Relaxed crystal structures

ZnGeAsP (I212121), relaxed in r2SCAN+rVV10:
{"group": "I2_12_12_1", "cell": {"a": 5.514, "b": 5.554, "c": 10.937}, "sites": [["Zn", "4c", 0, 0.25, 0.1166], ["Ge", "4c", 0, 0.25, 0.6224], ["As", "4a", 0.7538, 0, 0.25], ["P", "4b", 0.25, 0.9922, 0]]}

CdGeAsP (I212121), relaxed in r2SCAN+rVV10:
{"group": "I2_12_12_1", "cell": {"a": 5.797, "b": 5.885, "c": 11.029}, "sites": [["Cd", "4c", 0, 0.25, 0.116], ["Ge", "4c", 0, 0.25, 0.6222], ["As", "4a", 0.2742, 0, 0.25], ["P", "4b", 0.25, 0.5367, 0]]}
